Relaxed crystal structures

ScHf3 (Cmcm), relaxed in r2SCAN:
{"group": "Cmcm", "cell": {"a": 6.457, "b": 11.155, "c": 5.038}, "sites": [["Sc", "4c", 0, 0.0842, 0.25], ["Hf", "4c", 0, 0.5822, 0.25], ["Hf", "8g", 0.2456, 0.3336, 0.25]]}

Hf4N3 (I4/mmm), relaxed in r2SCAN:
{"group": "I4/mmm", "cell": {"a": 4.514, "c": 9.093}, "sites": [["Hf", "4c", 0, 0.5, 0], ["Hf", "4e", 0, 0, 0.2399], ["N", "2a", 0, 0, 0], ["N", "4d", 0, 0.5, 0.25]]}
